Relaxed structures: Pnma ThSe2(001) on Fd-3m Si(111)

3 cells of ThSe2(001) on 8 of Si(111), with [100] along [10-1]; the film is strained by +0.9% and +0.0% in the plane and −0.2% along its normal. The learned potential PET-MAD placed the film on the substrate, for up to three pairs of terminations. DFT then relaxed up to 6 Å on each side of the interface, with the rest of the substrate held and the rest of the film rigid, and the same atoms of each slab alone.

The interface (8 H, 60 Se, 128 Si and 30 Th atoms), relaxed in r2SCAN+rVV10:
226
Lattice="7.6806 0 0 0 13.3032 0 0 0 61.44" pbc="T T F"
H 0.012 0.006 6.846
H 3.852 0.006 6.846
H 1.932 3.332 6.846
H 5.772 3.332 6.846
H 0.012 6.657 6.846
H 3.852 6.657 6.846
H 1.932 9.983 6.846
H 5.772 9.983 6.846
Si 0.009 0.004 8.34
Si 3.849 0.004 8.34
Si 1.929 3.33 8.34
Si 5.769 3.33 8.34
Si 0.009 6.655 8.34
Si 3.849 6.655 8.34
Si 1.929 9.981 8.34
Si 5.769 9.981 8.34
Si 1.928 1.111 9.096
Si 5.768 1.111 9.096
Si 0.008 4.437 9.096
Si 3.848 4.437 9.096
Si 1.928 7.763 9.096
Si 5.768 7.763 9.096
Si 0.008 11.088 9.096
Si 3.848 11.088 9.096
Si 1.929 1.112 11.445
Si 5.77 1.112 11.445
Si 0.009 4.438 11.445
Si 3.85 4.438 11.445
Si 1.929 7.764 11.445
Si 5.77 7.764 11.445
Si 0.009 11.09 11.445
Si 3.85 11.09 11.445
Si 0.01 2.22 12.225
Si 3.85 2.22 12.225
Si 1.93 5.546 12.225
Si 5.77 5.546 12.225
Si 0.01 8.872 12.225
Si 3.85 8.872 12.225
Si 1.93 12.198 12.225
Si 5.77 12.198 12.225
Si 0 2.217 14.572
Si 3.84 2.217 14.572
Si 1.92 5.543 14.572
Si 5.76 5.543 14.572
Si 0 8.869 14.572
Si 3.84 8.869 14.572
Si 1.92 12.195 14.572
Si 5.76 12.195 14.572
Si 0 0 15.356
Si 3.84 0 15.356
Si 1.92 3.326 15.356
Si 5.76 3.326 15.356
Si 0 6.652 15.356
Si 3.84 6.652 15.356
Si 1.92 9.977 15.356
Si 5.76 9.977 15.356
Si 0 0 17.707
Si 3.84 0 17.707
Si 1.92 3.326 17.707
Si 5.76 3.326 17.707
Si 0 6.652 17.707
Si 3.84 6.652 17.707
Si 1.92 9.977 17.707
Si 5.76 9.977 17.707
Si 1.92 1.109 18.491
Si 5.76 1.109 18.491
Si 0 4.434 18.491
Si 3.84 4.434 18.491
Si 1.92 7.76 18.491
Si 5.76 7.76 18.491
Si 0 11.086 18.491
Si 3.84 11.086 18.491
Si 1.92 1.109 20.843
Si 5.76 1.109 20.843
Si 0 4.434 20.843
Si 3.84 4.434 20.843
Si 1.92 7.76 20.843
Si 5.76 7.76 20.843
Si 0 11.086 20.843
Si 3.84 11.086 20.843
Si 0 2.217 21.627
Si 3.84 2.217 21.627
Si 1.92 5.543 21.627
Si 5.76 5.543 21.627
Si 0 8.869 21.627
Si 3.84 8.869 21.627
Si 1.92 12.195 21.627
Si 5.76 12.195 21.627
Si 0 2.217 23.979
Si 3.84 2.217 23.979
Si 1.92 5.543 23.979
Si 5.76 5.543 23.979
Si 0 8.869 23.979
Si 3.84 8.869 23.979
Si 1.92 12.195 23.979
Si 5.76 12.195 23.979
Si 0 0 24.762
Si 3.84 0 24.762
Si 1.92 3.326 24.762
Si 5.76 3.326 24.762
Si 0 6.652 24.762
Si 3.84 6.652 24.762
Si 1.92 9.977 24.762
Si 5.76 9.977 24.762
Si 1.899 3.288 27.103
Si 5.719 3.333 27.123
Si 7.658 6.628 27.088
Si 3.778 6.68 27.09
Si 1.959 9.973 27.131
Si 5.854 10.005 27.107
Si 3.805 13.271 27.148
Si 0.001 0.013 27.158
Si 3.772 4.469 27.846
Si 5.733 7.772 27.763
Si 5.708 1.106 27.904
Si 7.675 4.412 27.86
Si 1.853 7.76 27.928
Si 3.919 11.033 27.923
Si 1.912 1.104 28.014
Si 0.098 11.111 27.985
Si 5.753 7.763 30.057
Si 7.577 4.388 30.188
Si 3.761 4.544 30.179
Si 5.76 1.131 30.261
Si 1.715 7.784 30.303
Si 4.064 11.062 30.298
Si 1.825 1.153 30.43
Si 0.181 11.078 30.38
Si 5.712 5.595 30.884
Si 3.786 8.732 30.889
Si 3.78 2.348 30.968
Si 1.754 5.543 31.049
Si 2.222 12.216 31.136
Si 7.553 2.292 31.226
Si 7.496 8.853 31.195
Si 5.979 12.231 31.156
Se 3.96 7.883 33.117
Se 3.928 3.232 33.18
Se 3.517 12.283 33.235
Se 1.208 5.571 33.427
Th 5.854 1.058 33.528
Th 5.864 10.104 33.484
Th 5.877 5.574 33.795
Se 1.145 1.089 33.927
Se 1.166 10.038 33.857
Se 6.715 3.296 35.266
Se 6.719 7.866 35.252
Se 6.602 12.205 35.276
Th 1.939 7.899 35.608
Th 1.925 3.222 35.65
Th 1.822 12.205 35.719
Se 3.958 5.574 36.048
Se 4.106 1.142 36.134
Se 4.097 9.981 36.093
Se 0.209 5.565 37.576
Se 0.22 1.128 37.665
Se 0.223 10.002 37.659
Th 5.741 3.336 38.024
Th 5.741 7.771 38.024
Th 5.741 12.205 38.024
Se 2.759 3.356 38.485
Se 2.759 7.791 38.485
Se 2.759 12.225 38.485
Se 4.904 1.125 39.758
Se 4.904 5.559 39.758
Se 4.904 9.993 39.758
Th 1.919 1.145 40.221
Th 1.919 5.579 40.221
Th 1.919 10.014 40.221
Se 7.449 3.349 40.604
Se 7.449 7.783 40.604
Se 7.449 12.217 40.604
Se 3.608 3.353 42.169
Se 3.608 7.787 42.169
Se 3.608 12.221 42.169
Th 5.764 1.143 42.552
Th 5.764 5.578 42.552
Th 5.764 10.012 42.552
Se 1.064 1.122 43.017
Se 1.064 5.557 43.017
Se 1.064 9.991 43.017
Se 6.599 3.357 44.288
Se 6.599 7.791 44.288
Se 6.599 12.225 44.288
Th 1.902 3.332 44.748
Th 1.902 7.766 44.748
Th 1.902 12.2 44.748
Se 4.053 1.128 45.135
Se 4.053 5.562 45.135
Se 4.053 9.997 45.135
Se 0.213 1.131 46.702
Se 0.213 5.566 46.702
Se 0.213 10 46.702
Th 5.741 3.336 47.087
Th 5.741 7.771 47.087
Th 5.741 12.205 47.087
Se 2.759 3.356 47.547
Se 2.759 7.791 47.547
Se 2.759 12.225 47.547
Se 4.904 1.125 48.82
Se 4.904 5.559 48.82
Se 4.904 9.993 48.82
Th 1.919 1.145 49.283
Th 1.919 5.579 49.283
Th 1.919 10.014 49.283
Se 7.444 3.352 49.667
Se 7.444 7.787 49.667
Se 7.444 12.221 49.667
Se 3.679 3.347 51.24
Se 3.679 7.782 51.24
Se 3.679 12.216 51.24
Th 5.807 1.131 51.752
Th 5.807 5.565 51.752
Th 5.807 9.999 51.752
Se 0.995 1.132 52.001
Se 0.995 5.566 52.001
Se 0.995 10.001 52.001
Se 6.545 3.348 53.604
Th 1.968 3.351 53.585
Th 1.968 7.785 53.585
Se 6.545 7.783 53.604
Th 1.968 12.22 53.585
Se 6.545 12.217 53.604
Se 3.436 1.13 54.63
Se 3.436 5.564 54.63
Se 3.436 9.999 54.63

The strained slab of Pnma ThSe2(001) alone (60 Se and 30 Th atoms), relaxed in r2SCAN+rVV10:
90
Lattice="7.6806 0 0 0 13.3032 0 0 0 35.84" pbc="T T F"
Se 4.776 7.69 6.743
Se 4.782 12.278 6.737
Se 4.089 3.334 7.537
Th 5.806 9.984 8.025
Se 1.158 1.003 8.262
Th 5.821 1.092 8.257
Th 5.823 5.574 8.258
Se 1.157 5.662 8.26
Se 1.136 9.984 8.251
Se 6.816 3.331 9.849
Se 6.565 7.845 9.821
Se 6.565 12.123 9.819
Th 2.062 3.334 9.894
Th 1.719 7.804 10.218
Th 1.719 12.164 10.22
Se 3.924 9.987 10.442
Se 4.031 1.067 10.597
Se 4.029 5.602 10.596
Se 0.17 1.018 12.184
Se 0.173 5.634 12.18
Se 0.212 9.979 12.153
Th 5.711 3.316 12.542
Th 5.711 7.75 12.542
Th 5.711 12.184 12.542
Se 2.729 3.336 13.003
Se 2.729 7.77 13.003
Se 2.729 12.205 13.003
Se 4.874 1.104 14.276
Se 4.874 5.539 14.276
Se 4.874 9.973 14.276
Th 1.89 1.125 14.739
Th 1.89 5.559 14.739
Th 1.89 9.993 14.739
Se 7.419 3.328 15.122
Se 7.419 7.763 15.122
Se 7.419 12.197 15.122
Se 3.578 3.332 16.686
Se 3.578 7.766 16.686
Se 3.578 12.201 16.686
Th 5.734 1.123 17.07
Th 5.734 5.557 17.07
Th 5.734 9.992 17.07
Se 1.034 1.102 17.535
Se 1.034 5.536 17.535
Se 1.034 9.97 17.535
Se 6.569 3.336 18.806
Se 6.569 7.771 18.806
Se 6.569 12.205 18.806
Th 1.873 3.311 19.266
Th 1.873 7.746 19.266
Th 1.873 12.18 19.266
Se 4.024 1.107 19.653
Se 4.024 5.542 19.653
Se 4.024 9.976 19.653
Se 0.183 1.111 21.22
Se 0.183 5.545 21.22
Se 0.183 9.98 21.22
Th 5.711 3.316 21.605
Th 5.711 7.75 21.605
Th 5.711 12.184 21.605
Se 2.729 3.336 22.065
Se 2.729 7.77 22.065
Se 2.729 12.205 22.065
Se 4.874 1.104 23.338
Se 4.874 5.539 23.338
Se 4.874 9.973 23.338
Th 1.89 1.125 23.801
Th 1.89 5.559 23.801
Th 1.89 9.993 23.801
Se 7.415 3.332 24.185
Se 7.415 7.766 24.185
Se 7.415 12.2 24.185
Se 3.649 3.327 25.758
Se 3.649 7.761 25.758
Se 3.649 12.196 25.758
Th 5.777 1.11 26.27
Th 5.777 5.545 26.27
Th 5.777 9.979 26.27
Se 0.965 1.111 26.519
Se 0.965 5.546 26.519
Se 0.965 9.98 26.519
Th 1.938 3.33 28.103
Se 6.515 3.328 28.122
Th 1.938 7.765 28.103
Se 6.515 7.762 28.122
Th 1.938 12.199 28.103
Se 6.515 12.197 28.122
Se 3.407 1.11 29.148
Se 3.407 5.544 29.148
Se 3.407 9.979 29.148
